Relaxed structures: I4/mcm Zr2Si(001) on Cmcm Pd3S(110)

2 cells of Zr2Si(001) on 3 of Pd3S(110), with [100] along [001]; the film is strained by +3.2% and −4.8% in the plane and +0.9% along its normal. The learned potential PET-MAD placed the film on the substrate, for up to three pairs of terminations. DFT then relaxed up to 6 Å on each side of the interface, with the rest of the substrate held and the rest of the film rigid, and the same atoms of each slab alone.

The interface (54 Pd, 18 S, 20 Si and 40 Zr atoms), relaxed in r2SCAN+rVV10:
132
Lattice="0 6.2993 0 -13.6638 0 0 0 0 38.4" pbc="T T F"
Pd -9.495 1.571 6.549
Pd -4.941 1.571 6.549
Pd -0.386 1.571 6.549
S -11.807 1.577 6.928
S -7.252 1.577 6.928
S -2.698 1.577 6.928
Pd -13.137 4.722 7.795
Pd -8.583 4.722 7.795
Pd -4.028 4.722 7.795
Pd -10.875 3.18 8.376
Pd -6.321 3.18 8.376
Pd -1.766 3.18 8.376
Pd -10.876 6.268 8.37
Pd -6.322 6.268 8.37
Pd -1.767 6.268 8.37
Pd -13.124 1.577 9.067
Pd -8.57 1.577 9.067
Pd -4.015 1.577 9.067
S -9.889 4.728 9.7
S -5.334 4.728 9.7
S -0.779 4.728 9.7
Pd -12.198 4.727 10.392
Pd -7.644 4.727 10.392
Pd -3.089 4.727 10.392
Pd -10.898 1.575 10.723
Pd -6.343 1.575 10.723
Pd -1.789 1.575 10.723
S -13.232 1.576 11.338
S -8.677 1.576 11.338
S -4.123 1.576 11.338
Pd -9.953 4.724 12.044
Pd -5.398 4.724 12.044
Pd -0.843 4.724 12.044
Pd -12.261 0 12.695
Pd -7.706 0 12.695
Pd -3.152 0 12.695
Pd -12.261 3.15 12.695
Pd -7.706 3.15 12.695
Pd -3.152 3.15 12.695
Pd -10.015 1.575 13.345
Pd -5.46 1.575 13.345
Pd -0.906 1.575 13.345
S -6.728 4.722 14.046
S -2.193 4.724 14.021
S -11.327 4.735 14.111
Pd -9.067 4.666 14.65
Pd -13.632 4.819 14.645
Pd -4.486 4.777 14.699
Pd -7.812 1.711 15.116
Pd -3.286 1.229 15.178
Pd -12.411 1.659 15.237
S -5.585 1.349 15.639
S -10.158 1.833 15.575
S -0.988 1.394 15.698
Pd -1.925 3.529 16.025
Pd -6.899 4.889 16.387
Pd -9.417 0.063 16.716
Pd -11.862 4.557 16.663
Pd -4.657 3.063 16.848
Pd -3.255 5.578 17.016
Pd -9.499 3.407 17.081
Pd -0.568 5.98 17.185
Pd -0.041 2.537 17.725
Pd -7.152 2.316 17.821
Pd -11.774 0.756 17.885
Pd -5.197 0.66 17.979
S -8.39 5.091 18.308
S -2.988 3.742 18.382
Pd -2.399 1.327 18.658
S -12.731 4.477 18.844
Pd -5.848 4.498 18.85
Pd -9.393 1.444 18.937
Zr -0.175 0.313 19.985
Zr -4.699 2.385 20.049
Zr -10.554 5.513 19.962
Zr -3.618 5.587 20.037
Zr -7.055 0.338 20.062
Zr -11.62 2.399 20.084
Zr -8.126 3.439 20.194
Zr -1.223 3.469 20.152
Si -2.455 1.369 21.414
Si -5.864 4.515 21.437
Si -9.344 1.3 21.453
Si -12.718 4.525 21.6
Zr -0.151 2.303 22.749
Zr -10.393 3.542 22.746
Zr -1.379 5.479 22.739
Zr -11.617 0.392 22.751
Zr -4.769 0.397 22.759
Zr -6.975 2.3 22.757
Zr -3.557 3.549 22.766
Zr -8.198 5.452 22.778
Si -9.306 1.347 24.111
Si -2.47 1.358 24.101
Si -12.72 4.502 24.105
Si -5.878 4.504 24.11
Zr -6.988 0.389 25.423
Zr -0.156 0.389 25.423
Zr -11.611 2.316 25.422
Zr -4.779 2.316 25.422
Zr -8.186 3.531 25.421
Zr -1.354 3.531 25.421
Zr -10.412 5.473 25.424
Zr -3.581 5.473 25.424
Si -9.299 1.353 26.756
Si -2.467 1.353 26.756
Si -12.716 4.502 26.756
Si -5.884 4.502 26.756
Zr -11.611 0.395 28.103
Zr -4.779 0.395 28.103
Zr -6.99 2.312 28.103
Zr -0.158 2.312 28.103
Zr -10.405 3.543 28.102
Zr -3.573 3.543 28.102
Zr -8.193 5.461 28.104
Zr -1.361 5.461 28.104
Si -9.301 1.354 29.398
Si -2.469 1.354 29.398
Si -12.716 4.502 29.398
Si -5.884 4.502 29.398
Zr -7.046 0.349 30.752
Zr -0.214 0.349 30.752
Zr -11.551 2.358 30.757
Zr -4.72 2.358 30.757
Zr -8.139 3.497 30.757
Zr -1.307 3.497 30.757
Zr -10.468 5.51 30.756
Zr -3.636 5.51 30.756
Si -9.301 1.353 31.862
Si -2.469 1.353 31.862
Si -12.719 4.504 31.862
Si -5.887 4.504 31.862

The strained slab of I4/mcm Zr2Si(001) alone (20 Si and 40 Zr atoms), relaxed in r2SCAN+rVV10:
60
Lattice="0 6.2993 0 -13.6638 0 0 0 0 25.6" pbc="T T F"
Zr -10.908 0.754 6.93
Zr -4.074 0.755 6.931
Zr -13.141 2.736 6.931
Zr -6.309 2.736 6.931
Zr -9.725 3.904 6.932
Zr -2.892 3.903 6.931
Zr -7.49 5.886 6.93
Zr -0.657 5.886 6.929
Si -8.608 1.745 8.165
Si -1.775 1.745 8.165
Si -12.024 4.895 8.166
Si -5.191 4.895 8.165
Zr -13.137 0.774 9.5
Zr -6.306 0.774 9.5
Zr -10.91 2.716 9.5
Zr -4.078 2.716 9.499
Zr -7.494 3.923 9.5
Zr -0.662 3.923 9.5
Zr -9.722 5.866 9.499
Zr -2.89 5.866 9.499
Si -8.608 1.745 10.857
Si -1.776 1.745 10.857
Si -12.024 4.894 10.858
Si -5.192 4.894 10.858
Zr -10.911 0.774 12.192
Zr -4.079 0.774 12.192
Zr -13.137 2.716 12.194
Zr -6.305 2.716 12.194
Zr -9.712 3.931 12.193
Zr -2.88 3.931 12.193
Zr -7.503 5.858 12.193
Zr -0.671 5.858 12.193
Si -8.609 1.744 13.527
Si -1.777 1.744 13.527
Si -12.024 4.896 13.527
Si -5.192 4.896 13.527
Zr -13.129 0.785 14.873
Zr -6.297 0.785 14.873
Zr -10.917 2.704 14.874
Zr -4.085 2.704 14.874
Zr -7.504 3.937 14.874
Zr -0.672 3.937 14.874
Zr -9.714 5.854 14.873
Zr -2.882 5.854 14.873
Si -8.608 1.745 16.168
Si -1.776 1.745 16.168
Si -12.025 4.896 16.168
Si -5.193 4.896 16.168
Zr -10.863 0.74 17.528
Zr -4.031 0.74 17.528
Zr -13.192 2.752 17.527
Zr -6.36 2.752 17.527
Zr -9.77 3.891 17.523
Zr -2.938 3.891 17.523
Zr -7.444 5.901 17.527
Zr -0.612 5.901 17.527
Si -8.612 1.747 18.633
Si -1.78 1.747 18.633
Si -12.025 4.896 18.633
Si -5.193 4.896 18.633

The interface (54 Pd, 18 S, 20 Si and 40 Zr atoms), relaxed in r2SCAN+rVV10:
132
Lattice="0 6.2993 0 -13.6638 0 0 0 0 38.4" pbc="T T F"
S -10.516 1.577 6.567
S -5.961 1.577 6.567
S -1.406 1.577 6.567
Pd -11.64 4.716 7.325
Pd -7.086 4.716 7.325
Pd -2.531 4.716 7.325
Pd -9.402 0.019 7.861
Pd -4.848 0.019 7.861
Pd -0.293 0.019 7.861
Pd -9.403 3.124 7.871
Pd -4.848 3.124 7.871
Pd -0.294 3.124 7.871
Pd -11.749 1.57 8.477
Pd -7.194 1.57 8.477
Pd -2.64 1.57 8.477
S -13.016 4.725 9.172
S -8.462 4.725 9.172
S -3.907 4.725 9.172
Pd -10.779 4.731 9.896
Pd -6.224 4.731 9.896
Pd -1.67 4.731 9.896
Pd -9.524 1.57 10.221
Pd -4.97 1.57 10.221
Pd -0.415 1.57 10.221
S -11.847 1.576 10.834
S -7.292 1.576 10.834
S -2.737 1.576 10.834
Pd -13.102 4.722 11.52
Pd -8.548 4.722 11.52
Pd -3.993 4.722 11.52
Pd -10.858 0 12.197
Pd -6.304 0 12.197
Pd -1.749 0 12.197
Pd -10.858 3.15 12.197
Pd -6.304 3.15 12.197
Pd -1.749 3.15 12.197
Pd -13.167 1.575 12.848
Pd -8.612 1.575 12.848
Pd -4.058 1.575 12.848
S -0.728 4.717 13.398
S -9.808 4.708 13.452
S -5.347 4.729 13.514
Pd -12.251 4.929 14.165
Pd -7.603 4.752 14.281
Pd -3.35 5.499 14.27
Pd -1.837 1.6 14.529
Pd -6.214 1.517 14.585
Pd -10.777 1.034 15.021
S -13.197 0.952 15.097
S -8.434 1.07 15.113
S -4.022 2.073 15.2
Pd -1.366 4.054 15.413
Pd -10.069 4.088 15.591
Pd -5.349 4.126 15.799
Pd -12.62 2.946 15.976
Pd -7.891 2.829 16.477
Pd -1.117 0.117 16.687
Pd -3.94 0.309 16.695
Pd -6.998 6.226 16.741
Pd -12.095 5.443 16.897
Pd -3.218 3.26 17.175
Pd -10.478 2.317 17.579
Pd -9.582 5.82 17.72
Pd -5.596 1.959 17.972
Pd -0.559 3.949 17.986
Pd -12.851 1.399 18.116
S -7.676 4.415 18.167
S -2.625 5.389 18.206
Pd -5.229 4.801 18.619
Pd -8.311 1.681 18.852
Pd -1.772 1.714 18.851
S -12.007 4.839 19.093
Zr -9.785 3.839 19.939
Zr -10.805 0.709 20
Zr -4.038 0.685 19.961
Zr -2.932 3.806 20.13
Zr -7.361 5.937 20.129
Zr -0.534 5.911 20.062
Zr -13.143 2.764 20.258
Zr -6.292 2.825 20.256
Si -8.598 1.766 21.439
Si -1.767 1.685 21.452
Si -5.116 4.944 21.471
Si -11.961 4.925 21.618
Zr -10.874 2.702 22.742
Zr -13.11 0.775 22.785
Zr -6.264 0.788 22.785
Zr -4.063 2.696 22.771
Zr -7.474 3.945 22.785
Zr -0.659 3.925 22.776
Zr -2.843 5.843 22.781
Zr -9.648 5.852 22.756
Si -8.582 1.748 24.125
Si -1.755 1.734 24.128
Si -11.978 4.892 24.132
Si -5.151 4.898 24.129
Zr -10.878 0.774 25.44
Zr -4.046 0.774 25.44
Zr -13.104 2.715 25.442
Zr -6.272 2.715 25.442
Zr -9.679 3.93 25.442
Zr -2.847 3.93 25.442
Zr -7.471 5.857 25.441
Zr -0.639 5.857 25.441
Si -8.576 1.744 26.775
Si -1.744 1.744 26.775
Si -11.991 4.895 26.775
Si -5.159 4.895 26.775
Zr -13.097 0.785 28.121
Zr -6.265 0.785 28.121
Zr -10.884 2.703 28.122
Zr -4.052 2.703 28.122
Zr -7.471 3.936 28.122
Zr -0.639 3.936 28.122
Zr -9.681 5.854 28.122
Zr -2.85 5.854 28.122
Si -8.575 1.744 29.417
Si -1.743 1.744 29.417
Si -11.992 4.896 29.416
Si -5.16 4.896 29.416
Zr -10.83 0.74 30.776
Zr -3.998 0.74 30.776
Zr -13.159 2.752 30.775
Zr -6.327 2.752 30.775
Zr -9.737 3.891 30.771
Zr -2.905 3.891 30.771
Zr -7.411 5.9 30.776
Zr -0.579 5.9 30.776
Si -8.579 1.746 31.881
Si -1.747 1.746 31.881
Si -11.992 4.895 31.881
Si -5.16 4.895 31.881

The interface (54 Pd, 18 S, 20 Si and 40 Zr atoms), relaxed in r2SCAN+rVV10:
132
Lattice="0 6.2993 0 -13.6638 0 0 0 0 38.4" pbc="T T F"
Pd -10.952 4.106 6.599
Pd -6.397 4.106 6.599
Pd -1.843 4.106 6.599
Pd -13.408 1.739 6.81
Pd -8.854 1.739 6.81
Pd -4.299 1.739 6.81
S -11.148 1.783 6.913
S -6.593 1.783 6.913
S -2.038 1.783 6.913
Pd -13.161 4.521 8.098
Pd -8.606 4.521 8.098
Pd -4.052 4.521 8.098
Pd -10.839 6.282 8.451
Pd -6.284 6.282 8.451
Pd -1.73 6.282 8.451
Pd -10.859 2.934 8.957
Pd -6.304 2.934 8.957
Pd -1.75 2.934 8.957
Pd -13.12 1.288 9.444
Pd -8.565 1.288 9.444
Pd -4.01 1.288 9.444
S -9.952 4.754 9.996
S -5.397 4.754 9.996
S -0.843 4.754 9.996
Pd -12.223 4.874 10.661
Pd -7.668 4.874 10.661
Pd -3.114 4.874 10.661
Pd -10.895 1.366 11.087
Pd -6.341 1.366 11.087
Pd -1.786 1.366 11.087
S -13.243 1.575 11.686
S -8.688 1.575 11.686
S -4.133 1.575 11.686
Pd -9.953 4.724 12.385
Pd -5.398 4.724 12.385
Pd -0.843 4.724 12.385
Pd -12.261 0 13.036
Pd -7.706 0 13.036
Pd -3.152 0 13.036
Pd -12.261 3.15 13.036
Pd -7.706 3.15 13.036
Pd -3.152 3.15 13.036
Pd -10.016 1.602 13.662
Pd -5.472 1.596 13.73
Pd -0.91 1.574 13.682
S -11.232 4.734 14.288
S -6.698 4.743 14.403
S -2.244 4.698 14.454
Pd -13.621 4.666 15.004
Pd -8.998 4.74 15.044
Pd -4.502 4.79 15.183
Pd -12.268 1.606 15.356
Pd -7.807 1.569 15.374
Pd -3.273 1.466 15.452
S -1.016 1.356 15.922
S -10.058 1.82 15.949
S -5.496 1.751 16.073
Pd -11.26 4.413 16.545
Pd -6.994 5.151 16.815
Pd -2.241 4.938 16.896
Pd -0.126 2.978 17.193
Pd -13.423 6.29 17.242
Pd -9.562 0.136 17.379
Pd -9.103 3.081 17.656
Pd -4.472 0.116 17.761
Pd -5.169 3.5 17.775
Pd -2.679 2.355 17.945
Pd -6.944 1.389 17.976
S -12.428 4.444 18.448
Pd -11.622 1.806 18.628
S -8.2 5.079 18.852
S -1.616 5.224 19.097
Zr -9.33 1.002 20.029
Zr -7.061 3.047 20.042
Zr -0.411 3.066 20.002
Zr -10.453 4.128 19.986
Zr -3.751 4.079 19.958
Zr -6.002 6.16 19.99
Zr -2.747 0.957 20.072
Zr -12.997 6.194 20.112
Si -11.7 2.024 21.272
Si -4.903 1.993 21.449
Si -8.295 5.16 21.539
Si -1.509 5.136 21.585
Zr -7.207 1.036 22.712
Zr -0.377 1.06 22.705
Zr -9.412 2.954 22.674
Zr -2.598 2.961 22.734
Zr -12.831 4.182 22.686
Zr -5.993 4.192 22.72
Zr -10.638 6.125 22.658
Zr -3.821 6.098 22.738
Si -11.724 2.009 24.055
Si -4.901 2.002 24.064
Si -8.322 5.15 24.056
Si -1.475 5.15 24.084
Zr -9.419 1.04 25.378
Zr -2.587 1.04 25.378
Zr -7.21 2.967 25.378
Zr -0.378 2.967 25.378
Zr -10.617 4.182 25.377
Zr -3.785 4.182 25.377
Zr -12.844 6.124 25.379
Zr -6.012 6.124 25.379
Si -11.73 2.004 26.712
Si -4.898 2.004 26.712
Si -8.315 5.153 26.712
Si -1.483 5.153 26.712
Zr -7.21 1.046 28.059
Zr -0.378 1.046 28.059
Zr -9.421 2.963 28.058
Zr -2.589 2.963 28.058
Zr -12.836 4.194 28.058
Zr -6.004 4.194 28.058
Zr -10.623 6.112 28.059
Zr -3.792 6.112 28.059
Si -11.732 2.005 29.353
Si -4.9 2.005 29.353
Si -8.315 5.153 29.353
Si -1.483 5.153 29.353
Zr -9.477 1 30.708
Zr -2.645 1 30.708
Zr -7.151 3.009 30.713
Zr -0.319 3.009 30.713
Zr -10.569 4.148 30.713
Zr -3.738 4.148 30.713
Zr -12.899 6.16 30.712
Zr -6.067 6.16 30.712
Si -11.732 2.004 31.818
Si -4.9 2.004 31.818
Si -8.318 5.155 31.818
Si -1.486 5.155 31.818
